Relaxed structures from a DFT study of Nb on Ti's site at the top of the slip by 1/2[1-10] on (110) in TiN (Fm-3m)

They can include metastable forms and reference structures, such as a clean host or a free molecule. Learned potentials proposed many of the starting structures, and made any amorphous part.

A guest at one site (N60NbTi59), relaxed in r2SCAN with the slip held:
120
Lattice="5.9855 -4.2324 0 5.9855 4.2324 0 0 -2.1162 22.8036" pbc="T T T"
Ti 4.489 -2.116 0.795
Ti 7.482 -2.116 0.798
N 1.496 0 0.794
N 4.489 0 0.795
N 7.482 0 0.795
N 10.475 0 0.795
Ti 4.489 2.116 0.795
Ti 7.482 2.116 0.796
Ti 5.986 -4.233 2.298
N 2.993 -2.116 2.29
N 5.985 -2.116 2.29
N 8.979 -2.116 2.29
Ti 2.992 0 2.298
Ti 5.986 0 2.297
Ti 8.978 0 2.297
N 5.985 2.116 2.29
Ti 4.49 -2.116 3.773
Ti 7.482 -2.115 3.773
N 1.496 0 3.782
N 4.49 0 3.781
N 7.482 0 3.781
N 10.474 0 3.781
Ti 4.488 2.116 3.773
Ti 7.482 2.115 3.774
Ti 5.986 -4.233 5.268
N 2.993 -2.116 5.277
N 5.985 -2.116 5.277
N 8.978 -2.116 5.277
Ti 2.993 0 5.268
Ti 5.986 0 5.269
Ti 8.978 0 5.269
N 5.985 2.116 5.277
Ti 4.489 -2.116 6.781
Ti 7.482 -2.114 6.777
N 1.496 0 6.763
N 4.49 0 6.765
N 7.482 0 6.767
N 10.474 0 6.765
Ti 4.489 2.116 6.781
Ti 7.482 2.115 6.778
Ti 5.978 -4.232 8.269
N 2.995 -2.117 8.288
N 5.983 -2.115 8.288
N 8.98 -2.115 8.288
Ti 3.001 0 8.269
Ti 5.984 0 8.276
Ti 8.98 0 8.276
N 5.983 2.115 8.288
Ti 4.489 -2.116 9.695
Ti 7.482 -2.102 9.677
N 1.496 0 9.65
N 4.494 0 9.706
N 7.482 0 9.7
N 10.47 0 9.706
Ti 4.489 2.116 9.695
Ti 7.482 2.102 9.677
Ti 4.509 -4.233 11.706
Nb 7.482 -4.232 11.685
N 4.489 -2.116 11.696
N 7.482 -2.072 11.685
N 10.474 -2.116 11.696
Ti 4.469 0 11.706
Ti 7.482 0 11.712
N 7.482 2.072 11.685
Ti 2.996 -2.117 13.127
Ti 5.982 -2.116 13.128
Ti 8.981 -2.116 13.128
N 5.98 0 13.114
N 8.984 0 13.114
Ti 5.983 2.116 13.127
N 5.971 -4.232 13.169
N 3.007 0 13.169
Ti 4.484 -4.233 14.634
Ti 7.482 -4.233 14.64
N 1.496 -2.117 14.637
N 4.489 -2.116 14.639
N 7.482 -2.115 14.636
N 10.475 -2.116 14.639
Ti 4.495 0 14.634
Ti 7.482 0 14.63
N 5.985 -4.232 16.132
Ti 2.991 -2.116 16.138
Ti 5.988 -2.116 16.137
Ti 8.976 -2.116 16.137
N 2.994 0 16.132
N 5.985 0 16.129
N 8.979 0 16.129
Ti 5.987 2.116 16.138
Ti 4.489 -4.232 17.636
Ti 7.482 -4.232 17.64
N 1.496 -2.116 17.628
N 4.489 -2.116 17.627
N 7.482 -2.116 17.628
N 10.475 -2.116 17.627
Ti 4.489 0 17.636
Ti 7.482 0 17.629
N 5.985 -4.232 19.119
Ti 2.993 -2.117 19.112
Ti 5.985 -2.115 19.111
Ti 8.979 -2.115 19.111
N 2.994 0 19.119
N 5.987 0 19.118
N 8.977 0 19.118
Ti 5.985 2.115 19.112
Ti 4.49 -4.232 20.612
Ti 7.482 -4.232 20.612
N 1.496 -2.116 20.613
N 4.489 -2.116 20.613
N 7.482 -2.116 20.613
N 10.475 -2.116 20.613
Ti 4.488 0 20.612
Ti 7.482 0 20.614
N 5.986 -4.232 22.107
Ti 2.993 -2.116 22.105
Ti 5.986 -2.116 22.105
Ti 8.978 -2.116 22.105
N 2.992 0 22.107
N 5.985 0 22.106
N 8.978 0 22.106
Ti 5.985 2.116 22.105

A guest at one site (N60NbTi59), relaxed in r2SCAN with the slip held:
120
Lattice="5.9855 -4.2324 0 5.9855 4.2324 0 0 -2.1162 22.8036" pbc="T T T"
Ti 4.489 -2.116 0.798
Ti 7.482 -2.116 0.798
N 1.496 0 0.797
N 4.489 0 0.797
N 7.482 0 0.797
N 10.475 0 0.797
Ti 4.489 2.116 0.798
Ti 7.482 2.116 0.798
Ti 5.985 -4.233 2.3
N 2.993 -2.116 2.292
N 5.985 -2.116 2.292
N 8.978 -2.116 2.292
Ti 2.992 0 2.302
Ti 5.985 0 2.302
Ti 8.979 0 2.302
N 5.985 2.116 2.292
Ti 4.49 -2.117 3.776
Ti 7.481 -2.117 3.776
N 1.497 0 3.785
N 4.489 0 3.785
N 7.482 0 3.785
N 10.474 0 3.785
Ti 4.489 2.117 3.776
Ti 7.482 2.117 3.776
Ti 5.985 -4.233 5.272
N 2.992 -2.116 5.28
N 5.985 -2.116 5.281
N 8.979 -2.116 5.28
Ti 2.993 0 5.274
Ti 5.985 0 5.271
Ti 8.977 0 5.274
N 5.985 2.116 5.281
Ti 4.489 -2.116 6.782
Ti 7.482 -2.116 6.782
N 1.497 0 6.769
N 4.489 0 6.77
N 7.482 0 6.77
N 10.474 0 6.769
Ti 4.489 2.116 6.786
Ti 7.482 2.116 6.786
Ti 5.985 -4.236 8.277
N 2.991 -2.116 8.29
N 5.985 -2.116 8.29
N 8.98 -2.116 8.29
Ti 2.993 0 8.282
Ti 5.985 0.004 8.277
Ti 8.978 0 8.282
N 5.985 2.116 8.294
Ti 4.484 -2.116 9.679
Ti 7.487 -2.116 9.679
N 1.495 -0.002 9.705
N 4.49 0.001 9.705
N 7.481 0.001 9.705
N 10.476 -0.002 9.705
Ti 4.489 2.117 9.69
Ti 7.482 2.117 9.69
Ti 4.485 -4.236 11.702
Ti 7.486 -4.236 11.702
N 1.5 -2.116 11.687
N 4.452 -2.116 11.661
N 7.519 -2.116 11.661
N 10.471 -2.116 11.687
Ti 4.485 0.003 11.702
Ti 7.486 0.003 11.702
N 5.985 -4.276 13.105
Ti 2.984 -2.116 13.128
Nb 5.985 -2.116 13.136
Ti 8.987 -2.116 13.128
N 2.993 0 13.11
N 5.985 0.043 13.105
N 8.978 0 13.11
Ti 5.985 2.116 13.111
Ti 4.487 -4.242 14.622
Ti 7.484 -4.242 14.622
N 1.491 -2.116 14.637
N 10.48 -2.116 14.637
Ti 4.487 0.009 14.622
Ti 7.484 0.009 14.622
N 4.451 -2.116 14.664
N 7.52 -2.116 14.664
N 5.985 -4.23 16.127
Ti 3.001 -2.116 16.138
Ti 5.985 -2.116 16.125
Ti 8.97 -2.116 16.138
N 2.993 0 16.127
N 5.985 -0.003 16.126
N 8.978 0 16.127
Ti 5.985 2.116 16.135
Ti 4.49 -4.232 17.634
Ti 7.481 -4.232 17.634
N 1.497 -2.116 17.625
N 4.49 -2.116 17.629
N 7.481 -2.116 17.629
N 10.474 -2.116 17.625
Ti 4.49 0 17.634
Ti 7.481 0 17.634
N 5.985 -4.234 19.119
Ti 2.988 -2.116 19.116
Ti 5.985 -2.116 19.111
Ti 8.983 -2.116 19.116
N 2.993 0 19.118
N 5.985 0.001 19.119
N 8.978 0 19.118
Ti 5.985 2.116 19.112
Ti 4.489 -4.232 20.613
Ti 7.482 -4.232 20.613
N 1.496 -2.116 20.615
N 4.489 -2.116 20.613
N 7.482 -2.116 20.613
N 10.475 -2.116 20.615
Ti 4.488 0 20.612
Ti 7.483 0 20.612
N 5.985 -4.232 22.107
Ti 2.993 -2.116 22.106
Ti 5.985 -2.116 22.106
Ti 8.978 -2.116 22.106
N 2.993 0 22.107
N 5.985 0 22.107
N 8.978 0 22.107
Ti 5.985 2.116 22.105

A guest at one site (N60NbTi59), relaxed in r2SCAN with the slip held:
120
Lattice="5.9855 -4.2324 0 5.9855 4.2324 0 0 -2.1162 22.8036" pbc="T T T"
Ti 4.489 -2.116 0.8
Ti 7.482 -2.116 0.8
N 1.496 0 0.799
N 4.489 0 0.799
N 7.482 0 0.799
N 10.475 0 0.799
Ti 4.489 2.116 0.8
Ti 7.482 2.116 0.8
Ti 5.985 -4.232 2.303
N 2.992 -2.116 2.295
N 5.986 -2.116 2.295
N 8.978 -2.116 2.295
Ti 2.993 0 2.303
Ti 5.985 0 2.303
Ti 8.978 0 2.303
N 5.986 2.116 2.295
Ti 4.49 -2.116 3.779
Ti 7.482 -2.116 3.779
N 1.496 0 3.787
N 4.489 0 3.788
N 7.482 0 3.788
N 10.475 0 3.788
Ti 4.489 2.116 3.779
Ti 7.482 2.116 3.779
Ti 5.986 -4.233 5.275
N 2.993 -2.116 5.284
N 5.986 -2.116 5.284
N 8.978 -2.116 5.284
Ti 2.992 0 5.275
Ti 5.985 0 5.276
Ti 8.979 0 5.276
N 5.986 2.116 5.284
Ti 4.489 -2.116 6.786
Ti 7.482 -2.115 6.788
N 1.496 0 6.772
N 4.489 0 6.773
N 7.482 0 6.773
N 10.474 0 6.773
Ti 4.489 2.116 6.786
Ti 7.482 2.115 6.789
Ti 5.986 -4.232 8.28
N 2.993 -2.117 8.295
N 5.986 -2.116 8.295
N 8.978 -2.116 8.295
Ti 2.993 0 8.28
Ti 5.986 0 8.282
Ti 8.978 0 8.282
N 5.986 2.116 8.295
Ti 4.489 -2.116 9.688
Ti 7.482 -2.114 9.692
N 1.496 0 9.706
N 4.486 0 9.705
N 7.482 0 9.71
N 10.477 0 9.705
Ti 4.489 2.116 9.688
Ti 7.482 2.115 9.692
Ti 4.475 -4.233 11.7
Ti 7.482 -4.233 11.694
N 1.496 -2.115 11.687
N 4.489 -2.116 11.684
N 7.482 -2.117 11.687
N 10.475 -2.116 11.684
Ti 4.503 0 11.7
Ti 7.482 0 11.704
N 5.953 -4.232 13.057
Ti 2.996 -2.115 13.112
Ti 5.983 -2.117 13.112
Ti 8.981 -2.117 13.112
N 3.025 0 13.057
N 5.987 0 13.102
N 8.977 0 13.102
Ti 5.982 2.117 13.112
Ti 4.477 -4.232 14.616
Nb 7.482 -4.232 14.603
N 1.496 -2.161 14.631
N 4.489 -2.116 14.628
N 7.482 -2.071 14.631
N 10.475 -2.116 14.628
Ti 4.501 0 14.616
Ti 7.482 0 14.614
N 5.96 -4.233 16.148
Ti 2.999 -2.122 16.137
Ti 5.979 -2.11 16.137
Ti 8.984 -2.11 16.137
N 3.018 0 16.148
N 5.984 0 16.126
N 8.98 0 16.126
Ti 5.979 2.11 16.137
Ti 4.491 -4.232 17.639
Ti 7.482 -4.232 17.648
N 1.496 -2.114 17.623
N 4.489 -2.116 17.627
N 7.482 -2.118 17.623
N 10.475 -2.116 17.627
Ti 4.487 0 17.639
Ti 7.482 0 17.631
N 5.986 -4.232 19.122
Ti 2.992 -2.115 19.111
Ti 5.986 -2.117 19.111
Ti 8.978 -2.117 19.111
N 2.992 0 19.122
N 5.987 0 19.119
N 8.977 0 19.119
Ti 5.986 2.117 19.111
Ti 4.49 -4.232 20.615
Ti 7.482 -4.232 20.615
N 1.496 -2.117 20.616
N 4.489 -2.116 20.616
N 7.482 -2.116 20.616
N 10.475 -2.116 20.616
Ti 4.489 0 20.615
Ti 7.482 0 20.615
N 5.985 -4.232 22.109
Ti 2.993 -2.117 22.11
Ti 5.985 -2.115 22.11
Ti 8.979 -2.115 22.11
N 2.993 0 22.109
N 5.986 0 22.109
N 8.978 0 22.109
Ti 5.985 2.115 22.11

A guest at one site (N60NbTi59), relaxed in r2SCAN with the slip held:
120
Lattice="5.9855 -4.2324 0 5.9855 4.2324 0 0 -2.1162 22.8036" pbc="T T T"
Ti 4.489 -2.116 0.81
Ti 7.482 -2.116 0.813
N 1.496 0.002 0.802
N 4.489 0 0.804
N 7.482 -0.002 0.802
N 10.475 0 0.804
Ti 4.489 2.116 0.81
Ti 7.482 2.116 0.801
Ti 5.986 -4.231 2.309
N 2.992 -2.116 2.301
N 5.985 -2.116 2.303
N 8.979 -2.116 2.303
Ti 2.992 0.001 2.309
Ti 5.986 -0.002 2.309
Ti 8.977 -0.002 2.309
N 5.986 2.116 2.301
Ti 4.489 -2.116 3.787
Ti 7.482 -2.116 3.785
N 1.496 0 3.795
N 4.489 0 3.794
N 7.482 0 3.795
N 10.475 0 3.794
Ti 4.49 2.116 3.787
Ti 7.482 2.116 3.784
Ti 5.985 -4.234 5.283
N 2.992 -2.116 5.291
N 5.986 -2.116 5.29
N 8.978 -2.116 5.29
Ti 2.993 -0.001 5.283
Ti 5.985 0.001 5.282
Ti 8.979 0.001 5.282
N 5.986 2.116 5.291
Ti 4.489 -2.116 6.794
Ti 7.482 -2.116 6.794
N 1.496 0 6.779
N 4.489 0 6.779
N 7.482 0 6.779
N 10.475 0 6.779
Ti 4.489 2.116 6.794
Ti 7.482 2.116 6.794
Ti 5.986 -4.232 8.289
N 2.993 -2.116 8.301
N 5.986 -2.116 8.301
N 8.978 -2.116 8.301
Ti 2.992 0 8.289
Ti 5.985 0 8.289
Ti 8.978 0 8.289
N 5.986 2.116 8.301
Ti 4.489 -2.116 9.697
Ti 7.482 -2.116 9.698
N 1.496 0 9.713
N 4.489 0 9.713
N 7.482 0 9.712
N 10.474 0 9.713
Ti 4.489 2.116 9.697
Ti 7.482 2.116 9.697
Ti 4.489 -4.233 11.705
Ti 7.482 -4.233 11.706
N 1.496 -2.116 11.69
N 4.489 -2.116 11.689
N 7.482 -2.116 11.69
N 10.475 -2.116 11.689
Ti 4.489 0 11.705
Ti 7.482 0 11.706
N 5.985 -4.232 13.102
Ti 2.993 -2.117 13.114
Ti 5.985 -2.116 13.113
Ti 8.978 -2.116 13.113
N 2.993 0 13.102
N 5.986 0 13.101
N 8.978 0 13.101
Ti 5.985 2.115 13.114
Ti 4.488 -4.232 14.607
Ti 7.482 -4.233 14.61
N 1.496 -2.117 14.623
N 4.489 -2.116 14.623
N 7.482 -2.116 14.623
N 10.474 -2.116 14.623
Ti 4.49 0 14.607
Ti 7.482 0 14.61
N 5.986 -4.232 16.11
Ti 2.992 -2.115 16.121
Ti 5.986 -2.117 16.121
Ti 8.977 -2.117 16.121
N 2.992 0 16.11
N 5.986 0 16.112
N 8.978 0 16.112
Ti 5.986 2.118 16.121
Ti 4.491 -4.232 17.613
Ti 7.482 -4.232 17.616
N 1.496 -2.114 17.612
N 4.489 -2.116 17.609
N 7.482 -2.118 17.612
N 10.475 -2.116 17.609
Ti 4.487 0 17.613
Ti 7.482 0 17.621
N 5.953 -4.232 19.078
Ti 2.997 -2.122 19.096
Ti 5.981 -2.11 19.096
Ti 8.983 -2.11 19.096
N 3.026 0 19.078
N 5.986 0 19.105
N 8.978 0 19.105
Ti 5.981 2.11 19.096
Ti 4.479 -4.232 20.608
Nb 7.482 -4.232 20.608
N 1.496 -2.162 20.609
N 4.489 -2.116 20.61
N 7.482 -2.071 20.609
N 10.475 -2.116 20.61
Ti 4.5 0 20.608
Ti 7.482 0 20.611
N 5.954 -4.232 22.14
Ti 2.997 -2.118 22.112
Ti 5.981 -2.114 22.112
Ti 8.983 -2.114 22.112
N 3.024 0 22.14
N 5.984 0 22.112
N 8.979 0 22.112
Ti 5.981 2.114 22.112

A guest at one site (N60NbTi59), relaxed in r2SCAN with the slip held:
120
Lattice="5.9855 -4.2324 0 5.9855 4.2324 0 0 -2.1162 22.8036" pbc="T T T"
Ti 4.484 -2.12 0.805
Ti 7.487 -2.12 0.805
N 1.496 0 0.803
N 4.457 0 0.831
N 7.514 0 0.831
N 10.475 0 0.803
Ti 4.484 2.12 0.805
Ti 7.487 2.12 0.805
Ti 5.985 -4.233 2.308
N 2.993 -2.116 2.302
N 5.985 -2.114 2.299
N 8.978 -2.116 2.302
Ti 2.994 0 2.315
Ti 5.985 0 2.315
Ti 8.977 0 2.315
N 5.985 2.114 2.299
Ti 4.49 -2.115 3.786
Ti 7.481 -2.115 3.786
N 1.496 0 3.795
N 4.489 0 3.798
N 7.481 0 3.798
N 10.475 0 3.795
Ti 4.49 2.115 3.786
Ti 7.481 2.115 3.786
Ti 5.985 -4.233 5.283
N 2.993 -2.116 5.292
N 5.985 -2.117 5.293
N 8.978 -2.116 5.292
Ti 2.991 0 5.286
Ti 5.985 0 5.284
Ti 8.979 0 5.286
N 5.985 2.117 5.293
Ti 4.489 -2.116 6.795
Ti 7.482 -2.116 6.795
N 1.496 0 6.781
N 4.489 0 6.781
N 7.482 0 6.781
N 10.475 0 6.781
Ti 4.489 2.117 6.796
Ti 7.482 2.117 6.796
Ti 5.985 -4.232 8.29
N 2.993 -2.116 8.303
N 5.985 -2.116 8.302
N 8.978 -2.116 8.303
Ti 2.993 0 8.29
Ti 5.985 0 8.29
Ti 8.978 0 8.29
N 5.985 2.116 8.302
Ti 4.489 -2.116 9.699
Ti 7.482 -2.116 9.699
N 1.496 0 9.714
N 4.489 0 9.715
N 7.482 0 9.715
N 10.475 0 9.714
Ti 4.489 2.116 9.699
Ti 7.482 2.116 9.699
Ti 4.489 -4.233 11.707
Ti 7.482 -4.233 11.707
N 1.496 -2.116 11.691
N 4.489 -2.116 11.691
N 7.482 -2.116 11.691
N 10.475 -2.116 11.691
Ti 4.489 0 11.707
Ti 7.482 0 11.707
N 5.985 -4.232 13.103
Ti 2.993 -2.116 13.115
Ti 5.985 -2.116 13.116
Ti 8.978 -2.116 13.115
N 2.993 0 13.103
N 5.985 0 13.104
N 8.978 0 13.103
Ti 5.985 2.116 13.116
Ti 4.489 -4.233 14.61
Ti 7.482 -4.233 14.61
N 1.496 -2.116 14.625
N 4.489 -2.116 14.625
N 7.482 -2.116 14.625
N 10.475 -2.116 14.625
Ti 4.489 0 14.61
Ti 7.482 0 14.61
N 5.985 -4.233 16.113
Ti 2.991 -2.116 16.12
Ti 5.985 -2.116 16.121
Ti 8.979 -2.116 16.12
N 2.993 0 16.113
N 5.985 0.001 16.113
N 8.978 0 16.113
Ti 5.985 2.117 16.123
Ti 4.49 -4.231 17.62
Ti 7.481 -4.231 17.62
N 1.496 -2.116 17.611
N 4.489 -2.116 17.608
N 7.481 -2.116 17.608
N 10.475 -2.116 17.611
Ti 4.49 -0.002 17.619
Ti 7.481 -0.002 17.619
N 5.985 -4.23 19.107
Ti 2.994 -2.116 19.091
Ti 5.985 -2.116 19.091
Ti 8.977 -2.116 19.091
N 2.993 0 19.104
N 5.985 -0.002 19.107
N 8.978 0 19.104
Ti 5.985 2.116 19.098
Ti 4.484 -4.236 20.601
Ti 7.487 -4.236 20.601
N 1.496 -2.116 20.603
N 4.457 -2.116 20.575
N 7.514 -2.116 20.575
N 10.475 -2.116 20.603
Ti 4.484 0.004 20.601
Ti 7.487 0.004 20.601
N 5.985 -4.279 22.105
Ti 2.983 -2.116 22.105
Nb 5.985 -2.116 22.105
Ti 8.988 -2.116 22.105
N 2.993 0 22.105
N 5.985 0.046 22.105
N 8.978 0 22.105
Ti 5.985 2.116 22.105
